Relaxed structures from a DFT study of a vacancy of As next to a vacancy of Ga in GaAs (F-43m)

They can include metastable forms, forms that only their symmetry keeps from distorting, and reference structures, such as a clean host or a free molecule. Many lattices were held, and may come from another functional. Learned potentials proposed many of the starting structures, and made any amorphous part.

A supercell with the defect (107 As and 107 Ga atoms, charge +1, net moment 1 μB), relaxed in HSE06:
214
Lattice="0 0 -17.0037 17.0042 0 0 0 -17.0043 0" pbc="T T T"
Ga 11.318 -16.998 -16.989
Ga 8.496 -14.182 -17.002
Ga 14.14 -14.139 -16.983
Ga -0.001 -11.31 -16.985
Ga 5.666 -11.326 -17.001
Ga 11.329 -11.325 -16.997
Ga 2.849 -8.477 -16.988
Ga 14.191 -8.487 -16.991
Ga 11.331 -5.669 -16.998
Ga 8.495 -2.846 -16.989
Ga 5.675 -0.097 -16.989
Ga 0.136 -5.612 -16.888
Ga 16.695 -16.73 -16.672
As 1.593 -4.033 -15.72
As 7.071 -15.611 -15.591
As 12.75 -15.589 -15.58
As 4.253 -12.758 -15.585
As 9.912 -12.756 -15.585
As 15.591 -12.748 -15.582
As 1.424 -9.907 -15.581
As 7.077 -9.911 -15.583
As 12.76 -9.913 -15.585
As 9.918 -7.086 -15.584
As 15.612 -7.062 -15.586
As 4.247 -7.04 -15.591
As 7.074 -4.268 -15.597
As 12.758 -4.258 -15.58
As 4.2 -1.506 -15.638
As 9.918 -1.424 -15.581
As 1.465 -15.581 -15.548
As 15.573 -1.493 -15.52
Ga 5.663 -14.19 -14.174
Ga 11.328 -14.166 -14.164
Ga 2.836 -11.326 -14.171
Ga 8.492 -11.333 -14.172
Ga 14.167 -11.33 -14.161
Ga 0.004 -8.489 -14.159
Ga 5.651 -8.473 -14.187
Ga 11.332 -8.504 -14.168
Ga 8.492 -5.668 -14.177
Ga 14.181 -5.68 -14.16
Ga 2.763 -5.588 -14.247
Ga 0.089 -2.964 -14.173
Ga 5.644 -2.856 -14.193
Ga 11.333 -2.843 -14.168
Ga 2.849 -0.097 -14.163
Ga 8.497 -0.012 -14.167
Ga 16.996 -14.148 -14.137
Ga 14.147 -0.001 -14.138
As 4.246 -15.616 -12.766
As 9.913 -15.59 -12.754
As 7.076 -12.76 -12.76
As 12.751 -12.753 -12.751
As 4.253 -9.907 -12.76
As 9.915 -9.923 -12.753
As 15.589 -9.917 -12.752
As 1.429 -7.062 -12.774
As 7.083 -7.086 -12.754
As 12.751 -7.093 -12.753
As 4.241 -4.267 -12.764
As 9.915 -4.259 -12.755
As 7.071 -1.427 -12.767
As 15.588 -15.591 -12.743
As 1.427 -12.744 -12.744
As 15.582 -4.26 -12.74
As 1.396 -1.443 -12.739
As 12.742 -1.43 -12.738
Ga 2.832 -8.485 -11.354
Ga 2.836 -14.182 -11.342
Ga 8.498 -14.169 -11.34
Ga 14.166 -14.167 -11.332
Ga 5.665 -11.333 -11.347
Ga 11.332 -11.335 -11.335
Ga 17.002 -11.329 -11.33
Ga 8.497 -8.502 -11.34
Ga 14.169 -8.505 -11.334
Ga 0.002 -5.684 -11.34
Ga 5.661 -5.668 -11.346
Ga 11.334 -5.674 -11.337
Ga 2.848 -2.846 -11.343
Ga 8.493 -2.843 -11.345
Ga 14.172 -2.844 -11.331
Ga 0.005 -0.01 -11.331
Ga 5.671 -0.012 -11.341
Ga 11.328 0 -11.332
As 1.417 -15.586 -9.92
As 7.083 -15.59 -9.926
As 12.752 -15.588 -9.918
As 4.253 -12.756 -9.928
As 9.918 -12.755 -9.92
As 15.587 -12.753 -9.917
As 1.424 -9.912 -9.927
As 7.084 -9.924 -9.924
As 12.752 -9.922 -9.918
As 4.253 -7.087 -9.921
As 9.919 -7.089 -9.921
As 15.589 -7.091 -9.915
As 1.422 -4.26 -9.926
As 7.083 -4.258 -9.922
As 12.752 -4.258 -9.916
As 4.256 -1.423 -9.92
As 9.914 -1.424 -9.926
As 15.584 -1.42 -9.919
Ga 2.849 -16.999 -8.52
Ga 0.003 -14.167 -8.506
Ga 5.674 -14.166 -8.51
Ga 11.336 -14.17 -8.503
Ga 2.841 -11.325 -8.509
Ga 8.503 -11.335 -8.506
Ga 14.17 -11.336 -8.5
Ga 0.001 -8.509 -8.503
Ga 5.67 -8.504 -8.506
Ga 11.335 -8.505 -8.503
Ga 2.84 -5.669 -8.507
Ga 8.501 -5.673 -8.505
Ga 14.169 -5.678 -8.503
Ga 17.001 -2.852 -8.522
Ga 5.67 -2.843 -8.505
Ga 11.329 -2.846 -8.509
Ga 8.506 0 -8.51
Ga 14.17 -0.003 -8.507
As 4.258 -15.59 -7.089
As 9.92 -15.587 -7.086
As 15.585 -15.584 -7.085
As 7.087 -12.753 -7.087
As 12.755 -12.756 -7.082
As 1.412 -12.738 -7.092
As 4.254 -9.913 -7.079
As 9.921 -9.922 -7.085
As 15.589 -9.922 -7.08
As 1.431 -7.095 -7.09
As 7.085 -7.089 -7.087
As 12.754 -7.089 -7.084
As 4.256 -4.258 -7.078
As 9.921 -4.257 -7.086
As 15.594 -4.258 -7.085
As 1.422 -1.422 -7.118
As 7.099 -1.43 -7.096
As 12.742 -1.412 -7.097
Ga 8.506 -14.167 -5.672
Ga 14.173 -14.167 -5.666
Ga 2.854 -14.139 -5.698
Ga 0.008 -11.322 -5.658
Ga 5.677 -11.33 -5.671
Ga 11.339 -11.336 -5.668
Ga 8.504 -8.504 -5.67
Ga 14.172 -8.503 -5.666
Ga 0.005 -5.694 -5.682
Ga 5.677 -5.679 -5.657
Ga 11.334 -5.678 -5.669
Ga 14.141 -2.854 -5.697
Ga 2.824 -2.822 -5.702
Ga 8.507 -2.844 -5.666
Ga 0.015 -0.018 -5.719
Ga 5.7 -0.001 -5.691
Ga 11.331 -0.003 -5.668
Ga 2.847 -8.487 -5.647
As 1.387 -15.571 -4.273
As 7.096 -15.592 -4.251
As 12.752 -15.582 -4.253
As 9.923 -12.751 -4.251
As 9.922 -7.091 -4.25
As 1.489 -4.298 -4.251
As 7.1 -4.259 -4.256
As 4.317 -1.494 -4.266
As 9.92 -1.419 -4.253
As 15.568 -1.386 -4.271
As 15.594 -12.751 -4.247
As 4.255 -12.749 -4.248
As 1.422 -9.903 -4.24
As 7.087 -9.917 -4.25
As 12.759 -9.922 -4.249
As 4.251 -7.06 -4.224
As 15.596 -7.089 -4.242
As 12.753 -4.257 -4.246
Ga 3.166 -16.73 -3.143
Ga 16.715 -3.161 -3.123
Ga 11.333 -14.166 -2.831
Ga 0.02 -14.126 -2.814
Ga 5.702 -14.148 -2.842
Ga 2.853 -11.31 -2.835
Ga 8.508 -11.329 -2.836
Ga 14.18 -11.323 -2.827
Ga 0.025 -8.476 -2.809
Ga 5.679 -8.489 -2.83
Ga 11.335 -8.509 -2.834
Ga 8.498 -5.684 -2.832
Ga 14.156 -5.694 -2.829
Ga 11.316 -2.852 -2.837
Ga 8.508 -0.009 -2.83
Ga 14.119 -0.017 -2.819
Ga 2.95 -5.61 -2.697
Ga 5.665 -2.964 -2.744
As 4.291 -15.579 -1.369
As 9.919 -15.586 -1.418
As 15.567 -15.571 -1.446
As 1.421 -12.718 -1.412
As 7.095 -12.744 -1.406
As 12.747 -12.737 -1.421
As 4.257 -9.904 -1.409
As 9.912 -9.912 -1.412
As 15.596 -9.906 -1.413
As 1.438 -7.053 -1.397
As 7.064 -7.061 -1.405
As 12.748 -7.097 -1.403
As 9.911 -4.26 -1.411
As 7.099 -1.442 -1.437
As 12.718 -1.421 -1.412
As 15.586 -4.298 -1.345
As 4.115 -4.033 -1.238
Ga 5.591 -5.588 -0.07
Ga 2.822 -14.136 -0.012
Ga 8.484 -8.485 -0.001
Ga 14.136 -2.822 -0.01
